Relaxed structures from a DFT study of the reaction GeH4(g) + H* → GeH3* + H2(g) (exchange with a surface group; the molecule's Ge atom gives one of its own H atoms to the leaving group, and takes the surface's) at a surface Si atom on H-covered Si(001)-2×1, strained by −1.5% in its plane

They can include metastable forms and reference structures, such as a clean host or a free molecule. Learned potentials proposed many of the starting structures, and made any amorphous part.

A slab (H48Si112), relaxed in r2SCAN+rVV10 with the first 64 atoms held:
160
Lattice="15.1441 0 0 0 15.1441 0 0 0 30" pbc="T T F"
H 1.893 0.771 6
H 5.679 0.771 6
H 9.465 0.771 6
H 13.251 0.771 6
H 1.893 3.015 6
H 5.679 3.015 6
H 9.465 3.015 6
H 13.251 3.015 6
H 1.893 4.557 6
H 5.679 4.557 6
H 9.465 4.557 6
H 13.251 4.557 6
H 1.893 6.801 6
H 5.679 6.801 6
H 9.465 6.801 6
H 13.251 6.801 6
H 1.893 8.343 6
H 5.679 8.343 6
H 9.465 8.343 6
H 13.251 8.343 6
H 1.893 10.587 6
H 5.679 10.587 6
H 9.465 10.587 6
H 13.251 10.587 6
H 1.893 12.129 6
H 5.679 12.129 6
H 9.465 12.129 6
H 13.251 12.129 6
H 1.893 14.373 6
H 5.679 14.373 6
H 9.465 14.373 6
H 13.251 14.373 6
Si 1.893 1.893 6.98
Si 5.679 1.893 6.98
Si 9.465 1.893 6.98
Si 13.251 1.893 6.98
Si 1.893 5.679 6.98
Si 5.679 5.679 6.98
Si 9.465 5.679 6.98
Si 13.251 5.679 6.98
Si 1.893 9.465 6.98
Si 5.679 9.465 6.98
Si 9.465 9.465 6.98
Si 13.251 9.465 6.98
Si 1.893 13.251 6.98
Si 5.679 13.251 6.98
Si 9.465 13.251 6.98
Si 13.251 13.251 6.98
Si 0 1.893 8.354
Si 3.786 1.893 8.354
Si 7.572 1.893 8.354
Si 11.358 1.893 8.354
Si 0 5.679 8.354
Si 3.786 5.679 8.354
Si 7.572 5.679 8.354
Si 11.358 5.679 8.354
Si 0 9.465 8.354
Si 3.786 9.465 8.354
Si 7.572 9.465 8.354
Si 11.358 9.465 8.354
Si 0 13.251 8.354
Si 3.786 13.251 8.354
Si 7.572 13.251 8.354
Si 11.358 13.251 8.354
Si 3.819 0 9.726
Si 7.54 0 9.726
Si 11.391 0 9.726
Si 15.112 0 9.726
Si 3.818 3.786 9.726
Si 7.54 3.786 9.726
Si 11.39 3.786 9.726
Si 15.112 3.786 9.726
Si 3.818 7.572 9.726
Si 7.539 7.572 9.726
Si 11.391 7.572 9.726
Si 15.112 7.572 9.726
Si 3.818 11.358 9.726
Si 7.54 11.358 9.726
Si 11.391 11.358 9.726
Si 15.112 11.358 9.726
Si 1.893 0 11.02
Si 9.465 0 11.02
Si 1.893 3.786 11.02
Si 9.465 3.786 11.02
Si 1.893 7.572 11.02
Si 9.465 7.572 11.02
Si 1.893 11.358 11.02
Si 9.465 11.358 11.02
Si 5.679 0 11.178
Si 13.251 0 11.177
Si 5.679 3.786 11.177
Si 13.251 3.786 11.177
Si 5.679 7.572 11.178
Si 13.251 7.572 11.177
Si 5.679 11.358 11.177
Si 13.251 11.358 11.177
Si 1.893 1.893 12.354
Si 9.465 1.893 12.355
Si 1.893 5.679 12.354
Si 9.465 5.679 12.354
Si 1.893 9.465 12.354
Si 9.465 9.465 12.354
Si 1.893 13.251 12.355
Si 9.465 13.251 12.354
Si 5.679 1.893 12.59
Si 13.251 1.893 12.59
Si 5.679 5.679 12.59
Si 13.251 5.679 12.59
Si 5.679 9.465 12.59
Si 13.251 9.465 12.59
Si 5.679 13.251 12.59
Si 13.251 13.251 12.59
Si 0.099 1.893 13.853
Si 3.686 1.893 13.853
Si 7.671 1.893 13.853
Si 11.259 1.893 13.853
Si 0.099 5.679 13.853
Si 3.686 5.679 13.853
Si 7.671 5.679 13.853
Si 11.258 5.679 13.853
Si 0.099 9.465 13.853
Si 3.686 9.465 13.853
Si 7.671 9.465 13.853
Si 11.258 9.465 13.853
Si 0.099 13.251 13.853
Si 3.687 13.251 13.853
Si 7.671 13.251 13.853
Si 11.259 13.251 13.853
Si 0.692 0 15.095
Si 3.094 0 15.095
Si 8.264 0 15.095
Si 10.666 0 15.095
Si 0.692 3.786 15.095
Si 3.093 3.786 15.095
Si 8.264 3.786 15.095
Si 10.666 3.786 15.095
Si 0.692 7.572 15.095
Si 3.093 7.572 15.095
Si 8.264 7.572 15.095
Si 10.666 7.572 15.095
Si 0.692 11.358 15.095
Si 3.094 11.358 15.095
Si 8.264 11.358 15.095
Si 10.666 11.358 15.095
H 0.135 0 16.48
H 3.651 0.001 16.48
H 7.707 -0.001 16.48
H 11.223 0 16.48
H 0.134 3.786 16.479
H 3.651 3.786 16.48
H 7.708 3.786 16.48
H 11.223 3.787 16.479
H 0.135 7.572 16.479
H 3.651 7.572 16.479
H 7.707 7.572 16.48
H 11.223 7.572 16.48
H 0.135 11.357 16.48
H 3.651 11.358 16.48
H 7.707 11.358 16.479
H 11.223 11.358 16.48

A slab (GeH52Si112), relaxed in r2SCAN+rVV10 with the first 64 atoms held:
165
Lattice="15.1441 0 0 0 15.1441 0 0 0 30" pbc="T T F"
H 1.893 0.771 6
H 5.679 0.771 6
H 9.465 0.771 6
H 13.251 0.771 6
H 1.893 3.015 6
H 5.679 3.015 6
H 9.465 3.015 6
H 13.251 3.015 6
H 1.893 4.557 6
H 5.679 4.557 6
H 9.465 4.557 6
H 13.251 4.557 6
H 1.893 6.801 6
H 5.679 6.801 6
H 9.465 6.801 6
H 13.251 6.801 6
H 1.893 8.343 6
H 5.679 8.343 6
H 9.465 8.343 6
H 13.251 8.343 6
H 1.893 10.587 6
H 5.679 10.587 6
H 9.465 10.587 6
H 13.251 10.587 6
H 1.893 12.129 6
H 5.679 12.129 6
H 9.465 12.129 6
H 13.251 12.129 6
H 1.893 14.373 6
H 5.679 14.373 6
H 9.465 14.373 6
H 13.251 14.373 6
Si 1.893 1.893 6.98
Si 5.679 1.893 6.98
Si 9.465 1.893 6.98
Si 13.251 1.893 6.98
Si 1.893 5.679 6.98
Si 5.679 5.679 6.98
Si 9.465 5.679 6.98
Si 13.251 5.679 6.98
Si 1.893 9.465 6.98
Si 5.679 9.465 6.98
Si 9.465 9.465 6.98
Si 13.251 9.465 6.98
Si 1.893 13.251 6.98
Si 5.679 13.251 6.98
Si 9.465 13.251 6.98
Si 13.251 13.251 6.98
Si 0 1.893 8.354
Si 3.786 1.893 8.354
Si 7.572 1.893 8.354
Si 11.358 1.893 8.354
Si 0 5.679 8.354
Si 3.786 5.679 8.354
Si 7.572 5.679 8.354
Si 11.358 5.679 8.354
Si 0 9.465 8.354
Si 3.786 9.465 8.354
Si 7.572 9.465 8.354
Si 11.358 9.465 8.354
Si 0 13.251 8.354
Si 3.786 13.251 8.354
Si 7.572 13.251 8.354
Si 11.358 13.251 8.354
Si 3.819 0 9.726
Si 7.539 0 9.726
Si 11.391 0 9.724
Si 15.112 0 9.725
Si 3.82 3.787 9.727
Si 7.539 3.787 9.727
Si 11.389 3.786 9.726
Si 15.113 3.786 9.725
Si 3.819 7.571 9.727
Si 7.539 7.572 9.727
Si 11.389 7.572 9.726
Si 15.113 7.572 9.726
Si 3.819 11.358 9.726
Si 7.539 11.358 9.726
Si 11.39 11.359 9.724
Si 15.112 11.359 9.724
Si 1.893 -0.001 11.019
Si 9.466 -0.001 11.018
Si 1.894 3.787 11.021
Si 9.464 3.788 11.021
Si 1.894 7.57 11.021
Si 9.464 7.57 11.022
Si 1.893 11.359 11.019
Si 9.466 11.359 11.018
Si 5.679 0 11.178
Si 13.251 -0.001 11.175
Si 5.679 3.789 11.182
Si 13.251 3.785 11.174
Si 5.679 7.57 11.182
Si 13.251 7.572 11.175
Si 5.679 11.357 11.179
Si 13.251 11.36 11.173
Si 1.892 1.892 12.353
Si 9.466 1.892 12.352
Si 1.896 5.679 12.36
Si 9.46 5.679 12.361
Si 1.892 9.466 12.353
Si 9.466 9.466 12.352
Si 1.893 13.251 12.354
Si 9.465 13.251 12.354
Si 5.679 1.893 12.59
Si 13.251 1.891 12.586
Si 5.679 5.68 12.603
Si 13.251 5.678 12.584
Si 5.678 9.464 12.593
Si 13.251 9.468 12.583
Si 5.679 13.251 12.591
Si 13.251 13.251 12.588
Si 0.097 1.891 13.849
Si 7.674 1.891 13.849
Si 11.261 1.891 13.849
Si 0.095 5.677 13.849
Si 11.262 5.677 13.849
Si 0.096 9.468 13.847
Si 11.262 9.468 13.847
Si 3.685 1.892 13.852
Si 3.685 5.679 13.868
Si 7.671 5.679 13.871
Si 3.684 9.465 13.854
Si 7.674 9.467 13.851
Si 0.099 13.251 13.852
Si 3.686 13.25 13.854
Si 7.672 13.251 13.854
Si 11.26 13.251 13.852
Si 0.691 0 15.094
Si 3.093 0 15.094
Si 8.265 0 15.094
Si 10.667 0 15.094
Si 0.684 3.784 15.093
Si 3.084 3.78 15.099
Si 8.273 3.777 15.097
Si 10.673 3.784 15.092
Si 0.677 7.573 15.088
Si 3.075 7.577 15.095
Si 8.282 7.58 15.094
Si 10.68 7.574 15.089
Si 0.69 11.358 15.094
Si 3.091 11.358 15.095
Si 8.266 11.358 15.095
Si 10.668 11.358 15.093
H 0.132 0 16.478
H 3.65 0.002 16.479
H 7.708 0.002 16.479
H 11.225 0.001 16.478
H 0.125 3.783 16.477
H 3.629 3.763 16.487
H 7.729 3.751 16.485
H 11.232 3.783 16.476
H 0.12 7.574 16.473
H 3.604 7.598 16.49
H 7.752 7.61 16.489
H 11.236 7.577 16.474
H 0.131 11.356 16.478
H 3.648 11.357 16.481
H 7.709 11.356 16.48
H 11.227 11.356 16.477
H 5.688 5.731 16.569
Ge 5.776 5.984 18.069
H 5.614 7.471 18.342
H 7.132 5.518 18.577
H 4.669 5.211 18.771

A slab (GeH52Si112), relaxed in r2SCAN+rVV10 with the first 64 atoms held:
165
Lattice="15.1441 0 0 0 15.1441 0 0 0 30" pbc="T T F"
H 1.893 0.771 6
H 5.679 0.771 6
H 9.465 0.771 6
H 13.251 0.771 6
H 1.893 3.015 6
H 5.679 3.015 6
H 9.465 3.015 6
H 13.251 3.015 6
H 1.893 4.557 6
H 5.679 4.557 6
H 9.465 4.557 6
H 13.251 4.557 6
H 1.893 6.801 6
H 5.679 6.801 6
H 9.465 6.801 6
H 13.251 6.801 6
H 1.893 8.343 6
H 5.679 8.343 6
H 9.465 8.343 6
H 13.251 8.343 6
H 1.893 10.587 6
H 5.679 10.587 6
H 9.465 10.587 6
H 13.251 10.587 6
H 1.893 12.129 6
H 5.679 12.129 6
H 9.465 12.129 6
H 13.251 12.129 6
H 1.893 14.373 6
H 5.679 14.373 6
H 9.465 14.373 6
H 13.251 14.373 6
Si 1.893 1.893 6.98
Si 5.679 1.893 6.98
Si 9.465 1.893 6.98
Si 13.251 1.893 6.98
Si 1.893 5.679 6.98
Si 5.679 5.679 6.98
Si 9.465 5.679 6.98
Si 13.251 5.679 6.98
Si 1.893 9.465 6.98
Si 5.679 9.465 6.98
Si 9.465 9.465 6.98
Si 13.251 9.465 6.98
Si 1.893 13.251 6.98
Si 5.679 13.251 6.98
Si 9.465 13.251 6.98
Si 13.251 13.251 6.98
Si 0 1.893 8.354
Si 3.786 1.893 8.354
Si 7.572 1.893 8.354
Si 11.358 1.893 8.354
Si 0 5.679 8.354
Si 3.786 5.679 8.354
Si 7.572 5.679 8.354
Si 11.358 5.679 8.354
Si 0 9.465 8.354
Si 3.786 9.465 8.354
Si 7.572 9.465 8.354
Si 11.358 9.465 8.354
Si 0 13.251 8.354
Si 3.786 13.251 8.354
Si 7.572 13.251 8.354
Si 11.358 13.251 8.354
Si 3.819 0 9.725
Si 7.539 0 9.725
Si 11.391 -0.001 9.724
Si 15.112 0 9.725
Si 3.819 3.787 9.727
Si 7.539 3.787 9.727
Si 11.389 3.786 9.726
Si 15.113 3.786 9.725
Si 3.819 7.571 9.727
Si 7.539 7.572 9.727
Si 11.389 7.571 9.726
Si 15.113 7.572 9.726
Si 3.819 11.358 9.726
Si 7.539 11.358 9.726
Si 11.391 11.359 9.724
Si 15.112 11.359 9.725
Si 1.893 0 11.019
Si 1.894 3.788 11.021
Si 9.464 3.788 11.021
Si 1.894 7.571 11.021
Si 9.464 7.57 11.022
Si 1.893 11.359 11.019
Si 9.465 11.359 11.018
Si 9.466 15.142 11.017
Si 5.679 0 11.178
Si 13.251 -0.001 11.175
Si 5.679 3.789 11.182
Si 13.251 3.785 11.174
Si 5.679 7.569 11.182
Si 13.251 7.572 11.175
Si 5.679 11.358 11.179
Si 13.251 11.36 11.174
Si 9.468 1.891 12.35
Si 1.892 1.893 12.352
Si 1.896 5.679 12.359
Si 9.46 5.678 12.362
Si 1.892 9.466 12.353
Si 9.467 9.466 12.352
Si 1.894 13.252 12.355
Si 9.465 13.251 12.354
Si 5.679 1.893 12.589
Si 13.252 1.891 12.586
Si 5.679 5.68 12.603
Si 13.25 5.678 12.585
Si 5.678 9.464 12.591
Si 13.251 9.468 12.584
Si 5.679 13.251 12.591
Si 13.251 13.251 12.589
Si 7.674 1.89 13.846
Si 11.261 1.89 13.848
Si 0.095 5.678 13.849
Si 0.096 9.468 13.848
Si 7.674 9.467 13.849
Si 11.261 9.468 13.849
Si 0.097 1.891 13.85
Si 3.685 1.892 13.851
Si 3.685 5.68 13.867
Si 7.67 5.678 13.872
Si 11.261 5.678 13.85
Si 3.684 9.466 13.853
Si 0.099 13.251 13.853
Si 3.686 13.252 13.855
Si 7.672 13.251 13.853
Si 11.259 13.251 13.852
Si 0.691 0 15.095
Si 3.093 0.002 15.096
Si 8.266 0 15.093
Si 10.667 0 15.094
Si 0.684 3.785 15.091
Si 3.083 3.78 15.095
Si 8.275 3.774 15.094
Si 10.674 3.783 15.091
Si 0.679 7.574 15.089
Si 3.077 7.577 15.095
Si 8.278 7.58 15.094
Si 10.677 7.574 15.091
Si 0.69 11.358 15.094
Si 3.091 11.358 15.096
Si 8.266 11.357 15.094
Si 10.667 11.358 15.094
H 0.132 0 16.479
H 3.651 0.009 16.481
H 7.708 0.004 16.478
H 11.225 0.001 16.478
H 7.734 3.738 16.483
H 0.133 3.785 16.479
H 3.624 3.763 16.485
H 11.23 3.782 16.477
H 5.705 5.674 16.54
H 0.121 7.576 16.474
H 3.611 7.596 16.488
H 7.741 7.613 16.486
H 11.231 7.575 16.477
H 0.131 11.356 16.478
H 3.648 11.357 16.481
H 7.708 11.354 16.479
H 11.225 11.357 16.478
Ge 5.818 5.828 18.052
H 5.458 7.254 18.44
H 7.245 5.529 18.482
H 4.862 4.853 18.724

A slab (GeH50Si112), relaxed in r2SCAN+rVV10 with the first 64 atoms held:
163
Lattice="15.1441 0 0 0 15.1441 0 0 0 30" pbc="T T F"
H 1.893 0.771 6
H 5.679 0.771 6
H 9.465 0.771 6
H 13.251 0.771 6
H 1.893 3.015 6
H 5.679 3.015 6
H 9.465 3.015 6
H 13.251 3.015 6
H 1.893 4.557 6
H 5.679 4.557 6
H 9.465 4.557 6
H 13.251 4.557 6
H 1.893 6.801 6
H 5.679 6.801 6
H 9.465 6.801 6
H 13.251 6.801 6
H 1.893 8.343 6
H 5.679 8.343 6
H 9.465 8.343 6
H 13.251 8.343 6
H 1.893 10.587 6
H 5.679 10.587 6
H 9.465 10.587 6
H 13.251 10.587 6
H 1.893 12.129 6
H 5.679 12.129 6
H 9.465 12.129 6
H 13.251 12.129 6
H 1.893 14.373 6
H 5.679 14.373 6
H 9.465 14.373 6
H 13.251 14.373 6
Si 1.893 1.893 6.98
Si 5.679 1.893 6.98
Si 9.465 1.893 6.98
Si 13.251 1.893 6.98
Si 1.893 5.679 6.98
Si 5.679 5.679 6.98
Si 9.465 5.679 6.98
Si 13.251 5.679 6.98
Si 1.893 9.465 6.98
Si 5.679 9.465 6.98
Si 9.465 9.465 6.98
Si 13.251 9.465 6.98
Si 1.893 13.251 6.98
Si 5.679 13.251 6.98
Si 9.465 13.251 6.98
Si 13.251 13.251 6.98
Si 0 1.893 8.354
Si 3.786 1.893 8.354
Si 7.572 1.893 8.354
Si 11.358 1.893 8.354
Si 0 5.679 8.354
Si 3.786 5.679 8.354
Si 7.572 5.679 8.354
Si 11.358 5.679 8.354
Si 0 9.465 8.354
Si 3.786 9.465 8.354
Si 7.572 9.465 8.354
Si 11.358 9.465 8.354
Si 0 13.251 8.354
Si 3.786 13.251 8.354
Si 7.572 13.251 8.354
Si 11.358 13.251 8.354
Si 3.818 0 9.726
Si 7.54 0 9.726
Si 11.391 0 9.726
Si 15.111 0 9.726
Si 3.819 3.786 9.726
Si 7.539 3.786 9.726
Si 11.392 3.785 9.724
Si 15.113 3.786 9.726
Si 3.818 7.572 9.726
Si 7.539 7.572 9.726
Si 11.39 7.572 9.726
Si 15.112 7.572 9.726
Si 3.819 11.358 9.726
Si 7.539 11.358 9.726
Si 11.39 11.358 9.725
Si 15.112 11.358 9.725
Si 1.893 0 11.02
Si 9.465 -0.001 11.02
Si 1.894 3.787 11.02
Si 9.467 3.783 11.016
Si 1.893 7.572 11.02
Si 9.465 7.572 11.02
Si 1.893 11.359 11.02
Si 9.464 11.357 11.02
Si 5.679 0 11.177
Si 13.251 0 11.178
Si 5.679 3.787 11.179
Si 13.252 3.785 11.176
Si 5.679 7.572 11.178
Si 13.251 7.572 11.177
Si 5.679 11.357 11.179
Si 13.251 11.36 11.176
Si 9.468 5.675 12.348
Si 1.893 1.894 12.355
Si 9.465 1.893 12.354
Si 1.895 5.679 12.356
Si 1.892 9.466 12.354
Si 9.462 9.465 12.356
Si 1.893 13.251 12.355
Si 9.465 13.25 12.354
Si 5.678 1.893 12.59
Si 13.251 1.893 12.591
Si 5.679 5.681 12.592
Si 13.251 5.677 12.588
Si 5.678 9.464 12.593
Si 13.249 9.467 12.587
Si 5.678 13.251 12.59
Si 13.25 13.251 12.591
Si 7.677 5.68 13.845
Si 0.099 1.893 13.853
Si 3.687 1.894 13.854
Si 7.671 1.893 13.852
Si 11.258 1.894 13.854
Si 0.098 5.678 13.851
Si 3.687 5.681 13.858
Si 11.259 5.676 13.85
Si 0.096 9.467 13.851
Si 3.684 9.465 13.855
Si 7.67 9.463 13.859
Si 11.258 9.468 13.851
Si 0.099 13.251 13.853
Si 3.686 13.251 13.854
Si 7.671 13.251 13.852
Si 11.258 13.251 13.854
Si 0.692 0 15.095
Si 3.094 0.001 15.096
Si 8.263 0 15.095
Si 10.665 0 15.095
Si 0.692 3.787 15.096
Si 3.094 3.786 15.097
Si 8.262 3.787 15.093
Si 10.664 3.787 15.097
Si 0.683 7.573 15.091
Si 3.083 7.574 15.096
Si 8.265 7.567 15.101
Si 10.666 7.573 15.086
Si 0.691 11.358 15.095
Si 3.093 11.359 15.096
Si 8.262 11.36 15.097
Si 10.664 11.358 15.097
H 0.134 0 16.48
H 3.65 0.001 16.481
H 7.706 -0.001 16.479
H 11.221 0 16.48
H 0.133 3.787 16.48
H 3.65 3.785 16.483
H 7.701 3.787 16.476
H 11.221 3.789 16.481
H 0.126 7.572 16.476
H 3.623 7.579 16.487
H 11.217 7.571 16.474
H 0.133 11.357 16.48
H 3.65 11.358 16.481
H 7.705 11.369 16.482
H 11.222 11.357 16.481
H 5.962 7.092 17.339
Ge 7.443 7.462 17.325
H 7.62 8.796 18.045
H 8.213 6.393 18.096
